Relaxed structures: Hf6PtSe2

In Hf6PtSe2, one Se atom in 12 was replaced by P, S or I. All runs used one cell of 54 atoms, in which the atoms and the lattice relaxed.

Hf6PtSe2 (P31m), relaxed in r2SCAN:
{"group": "P31m", "cell": {"a": 7.458, "c": 3.637}, "sites": [["Hf", "3c", 0, 0.2577, 0.5001], ["Hf", "3c", 0, 0.5876, 0.0004], ["Pt", "1a", 0, 0, 0.9994], ["Se", "2b", "1/3", "2/3", 0.4995]]}

Hf6PtSe2 (P31m), relaxed in PBEsol:
{"group": "P31m", "cell": {"a": 7.405, "c": 3.604}, "sites": [["Hf", "3c", 0, 0.4116, 0.9996], ["Hf", "3c", 0, 0.7409, 0.4999], ["Pt", "1a", 0, 0, 0.0006], ["Se", "2b", "1/3", "2/3", 0.5005]]}

P substituting for Se in Hf6PtSe2 (P31m), 1 in 12, relaxed in r2SCAN:
{"group": "R3", "cell": {"a": 12.907, "c": 21.786}, "sites": [["Hf", "9b", 0.0577, 0.8685, 0.8317], ["Hf", "9b", 0.0578, 0.8685, 0.6682], ["Hf", "9b", 0.0583, 0.8626, 0], ["Hf", "9b", 0.0583, 0.8624, 0.1668], ["Hf", "9b", 0.0588, 0.8629, 0.3335], ["Hf", "9b", 0.0589, 0.8628, 0.5], ["Hf", "9b", 0.1716, 0.4194, 0.5834], ["Hf", "9b", 0.1717, 0.4192, 0.75], ["Hf", "9b", 0.1718, 0.4189, 0.9166], ["Hf", "9b", 0.1719, 0.4189, 0.0834], ["Hf", "9b", 0.172, 0.4194, 0.25], ["Hf", "9b", 0.1731, 0.4231, 0.4167], ["P", "3a", 0, 0, 0.7499], ["Pt", "9b", 0, 0.3336, 0.4999], ["Pt", "9b", 0.0001, 0.3334, 0.3333], ["Se", "3a", 0, 0, 0.0836], ["Se", "3a", 0, 0, 0.2502], ["Se", "3a", 0, 0, 0.4165], ["Se", "3a", 0, 0, 0.5826], ["Se", "3a", 0, 0, 0.9172], ["Se", "9b", 0.001, 0.6674, 0.5833], ["Se", "9b", 0.0021, 0.6667, 0.4166]]}

P substituting for Se in Hf6PtSe2 (P31m), 1 in 12, relaxed in PBEsol:
{"group": "R3", "cell": {"a": 12.819, "c": 21.582}, "sites": [["Hf", "9b", 0.0581, 0.869, 0.8318], ["Hf", "9b", 0.0582, 0.8684, 0.6681], ["Hf", "9b", 0.0589, 0.8626, 0.0001], ["Hf", "9b", 0.059, 0.863, 0.1668], ["Hf", "9b", 0.0595, 0.8631, 0.3336], ["Hf", "9b", 0.0595, 0.8632, 0.4999], ["Hf", "9b", 0.1727, 0.4199, 0.5834], ["Hf", "9b", 0.1727, 0.4197, 0.75], ["Hf", "9b", 0.1728, 0.4194, 0.9166], ["Hf", "9b", 0.1729, 0.4193, 0.0834], ["Hf", "9b", 0.173, 0.42, 0.25], ["Hf", "9b", 0.1741, 0.4236, 0.4167], ["P", "3a", 0, 0, 0.7498], ["Pt", "9b", 0.0001, 0.3337, 0.4998], ["Pt", "9b", 0.0001, 0.3334, 0.3333], ["Se", "3a", 0, 0, 0.0835], ["Se", "3a", 0, 0, 0.2502], ["Se", "3a", 0, 0, 0.4164], ["Se", "3a", 0, 0, 0.5826], ["Se", "3a", 0, 0, 0.9172], ["Se", "9b", 0.0009, 0.6674, 0.5832], ["Se", "9b", 0.0021, 0.6668, 0.4166]]}

S substituting for Se in Hf6PtSe2 (P31m), 1 in 12, relaxed in r2SCAN:
{"group": "R3", "cell": {"a": 12.894, "c": 21.806}, "sites": [["Hf", "9b", 0.0575, 0.8673, 0.1657], ["Hf", "9b", 0.0576, 0.867, 0.001], ["Hf", "9b", 0.0584, 0.8623, 0.3336], ["Hf", "9b", 0.0585, 0.8625, 0.5001], ["Hf", "9b", 0.0586, 0.8624, 0.6668], ["Hf", "9b", 0.0587, 0.8626, 0.8332], ["Hf", "9b", 0.1714, 0.4187, 0.2499], ["Hf", "9b", 0.1717, 0.4194, 0.9169], ["Hf", "9b", 0.1718, 0.4195, 0.5833], ["Hf", "9b", 0.1718, 0.4192, 0.4167], ["Hf", "9b", 0.172, 0.4189, 0.0833], ["Hf", "9b", 0.1737, 0.4231, 0.75], ["Pt", "9b", 0.0004, 0.3336, 0.6669], ["Pt", "9b", 0.0005, 0.3338, 0.8329], ["S", "3a", 0, 0, 0.0832], ["Se", "3a", 0, 0, 0.2503], ["Se", "3a", 0, 0, 0.4168], ["Se", "3a", 0, 0, 0.5834], ["Se", "3a", 0, 0, 0.7498], ["Se", "3a", 0, 0, 0.9162], ["Se", "9b", 0.0007, 0.6672, 0.9165], ["Se", "9b", 0.0014, 0.6672, 0.7499]]}

S substituting for Se in Hf6PtSe2 (P31m), 1 in 12, relaxed in PBEsol:
{"group": "R3", "cell": {"a": 12.803, "c": 21.614}, "sites": [["Hf", "9b", 0.058, 0.8679, 0.1657], ["Hf", "9b", 0.058, 0.8677, 0.001], ["Hf", "9b", 0.059, 0.8629, 0.5001], ["Hf", "9b", 0.059, 0.8626, 0.3336], ["Hf", "9b", 0.0592, 0.8627, 0.6668], ["Hf", "9b", 0.0593, 0.8628, 0.8332], ["Hf", "9b", 0.1723, 0.4192, 0.2499], ["Hf", "9b", 0.1726, 0.4198, 0.9169], ["Hf", "9b", 0.1728, 0.4196, 0.4167], ["Hf", "9b", 0.1728, 0.42, 0.5832], ["Hf", "9b", 0.1729, 0.4193, 0.0833], ["Hf", "9b", 0.1748, 0.4238, 0.75], ["Pt", "9b", 0.0006, 0.3336, 0.6669], ["Pt", "9b", 0.0006, 0.3339, 0.8329], ["S", "3a", 0, 0, 0.0832], ["Se", "3a", 0, 0, 0.2504], ["Se", "3a", 0, 0, 0.4168], ["Se", "3a", 0, 0, 0.5835], ["Se", "3a", 0, 0, 0.7498], ["Se", "3a", 0, 0, 0.916], ["Se", "9b", 0.0007, 0.6672, 0.9165], ["Se", "9b", 0.0015, 0.6672, 0.7499]]}

I substituting for Se in Hf6PtSe2 (P31m), 1 in 12, relaxed in r2SCAN:
{"group": "R3", "cell": {"a": 12.964, "c": 21.837}, "sites": [["Hf", "9b", 0.0571, 0.8622, 0.8339], ["Hf", "9b", 0.0575, 0.8627, 0.6665], ["Hf", "9b", 0.0585, 0.8632, 0.5001], ["Hf", "9b", 0.0586, 0.8633, 0.333], ["Hf", "9b", 0.0598, 0.8531, 0.9994], ["Hf", "9b", 0.0603, 0.8529, 0.1675], ["Hf", "9b", 0.1692, 0.4122, 0.75], ["Hf", "9b", 0.1712, 0.4196, 0.4166], ["Hf", "9b", 0.1716, 0.4198, 0.0835], ["Hf", "9b", 0.1717, 0.4189, 0.5837], ["Hf", "9b", 0.1719, 0.4199, 0.2501], ["Hf", "9b", 0.1726, 0.4189, 0.9162], ["I", "3a", 0, 0, 0.0834], ["Pt", "9b", 0.0007, 0.3337, 0.5004], ["Pt", "9b", 0.0009, 0.3338, 0.9994], ["Se", "3a", 0, 0, 0.2497], ["Se", "3a", 0, 0, 0.4162], ["Se", "3a", 0, 0, 0.5828], ["Se", "3a", 0, 0, 0.7502], ["Se", "3a", 0, 0, 0.9172], ["Se", "9b", 0.0007, 0.6691, 0.5833], ["Se", "9b", 0.0008, 0.6634, 0.0833]]}

I substituting for Se in Hf6PtSe2 (P31m), 1 in 12, relaxed in PBEsol:
{"group": "R3", "cell": {"a": 12.872, "c": 21.646}, "sites": [["Hf", "9b", 0.0577, 0.8625, 0.8339], ["Hf", "9b", 0.058, 0.8627, 0.6665], ["Hf", "9b", 0.0591, 0.8634, 0.5001], ["Hf", "9b", 0.0592, 0.8636, 0.3329], ["Hf", "9b", 0.0606, 0.8532, 0.9994], ["Hf", "9b", 0.0611, 0.8529, 0.1675], ["Hf", "9b", 0.1701, 0.4125, 0.75], ["Hf", "9b", 0.1722, 0.4201, 0.4165], ["Hf", "9b", 0.1726, 0.4204, 0.0835], ["Hf", "9b", 0.1727, 0.4195, 0.5838], ["Hf", "9b", 0.173, 0.4204, 0.2502], ["Hf", "9b", 0.1736, 0.4194, 0.9161], ["I", "3a", 0, 0, 0.0834], ["Pt", "9b", 0.0007, 0.3335, 0.5004], ["Pt", "9b", 0.001, 0.334, 0.9994], ["Se", "3a", 0, 0, 0.2496], ["Se", "3a", 0, 0, 0.4162], ["Se", "3a", 0, 0, 0.5828], ["Se", "3a", 0, 0, 0.7502], ["Se", "3a", 0, 0, 0.9173], ["Se", "9b", 0.0007, 0.669, 0.5833], ["Se", "9b", 0.001, 0.6636, 0.0833]]}
